Relaxed crystal structures

Li2MnF4 (C2/m), relaxed in r2SCAN+U:
{"group": "C2/m", "cell": {"a": 10.486, "b": 5.805, "c": 4.951, "beta": 88.4}, "sites": [["Mn", "2a", 0, 0, 0], ["Mn", "2d", 0, 0.5, 0.5], ["Li", "4e", 0.25, 0.25, 0], ["Li", "4i", 0.1866, 0, 0.5524], ["F", "4i", 0.1716, 0, 0.1937], ["F", "4i", 0.668, 0, 0.2501], ["F", "8j", 0.9055, 0.2371, 0.2681]]}

Li2MnF4 (C2/m), relaxed in PBE+U:
{"group": "C2/m", "cell": {"a": 10.685, "b": 5.935, "c": 5.042, "beta": 88.31}, "sites": [["Mn", "2a", 0, 0, 0], ["Mn", "2d", 0, 0.5, 0.5], ["Li", "4e", 0.25, 0.25, 0], ["Li", "4i", 0.1845, 0, 0.5501], ["F", "4i", 0.1722, 0, 0.1908], ["F", "4i", 0.6697, 0, 0.257], ["F", "8j", 0.9075, 0.2357, 0.2686]]}

Li2MnF4 (P21/c), relaxed in r2SCAN+U:
{"group": "P2_1/c", "cell": {"a": 6.131, "b": 5.385, "c": 5.728, "beta": 118.63}, "sites": [["Mn", "2a", 0, 0, 0], ["Li", "4e", 0.4577, 0.2811, 0.9026], ["F", "4e", 0.1285, 0.299, 0.2766], ["F", "4e", 0.3858, 0.8941, 0.2466]]}

Li2MnF4 (Imma), relaxed in r2SCAN+U:
{"group": "Imma", "cell": {"a": 5.893, "b": 6.22, "c": 8.372}, "sites": [["Mn", "4a", 0, 0, 0], ["Li", "4d", 0.25, 0.25, 0.75], ["Li", "4e", 0, 0.25, 0.3692], ["F", "8h", 0, 0.9829, 0.2473], ["F", "8i", 0.2441, 0.25, 0.9931]]}

Li2MgF4 (Imma), relaxed in r2SCAN+U:
{"group": "Imma", "cell": {"a": 5.739, "b": 5.928, "c": 8.221}, "sites": [["Mg", "4a", 0, 0, 0], ["Li", "4d", 0.25, 0.25, 0.75], ["Li", "4e", 0, 0.25, 0.3657], ["F", "8h", 0, 0.985, 0.2372], ["F", "8i", 0.2309, 0.25, 0.9975]]}

Li2MgF4 (C2/m), relaxed in r2SCAN+U:
{"group": "C2/m", "cell": {"a": 10.138, "b": 5.605, "c": 4.838, "beta": 88.34}, "sites": [["Mg", "2a", 0, 0, 0], ["Mg", "2d", 0, 0.5, 0.5], ["Li", "4e", 0.25, 0.25, 0], ["Li", "4i", 0.1767, 0, 0.5489], ["F", "4i", 0.1661, 0, 0.1843], ["F", "4i", 0.6682, 0, 0.2717], ["F", "8j", 0.9193, 0.2399, 0.2614]]}

Li2MnF4 (Fd-3m), relaxed in r2SCAN+U:
{"group": "Fd-3m", "origin": 2, "cell": {"a": 8.438}, "sites": [["Mn", "8a", 0.125, 0.125, 0.125], ["Li", "16d", 0.5, 0.5, 0.5], ["F", "32e", 0.2611, 0.2611, 0.2611]]}
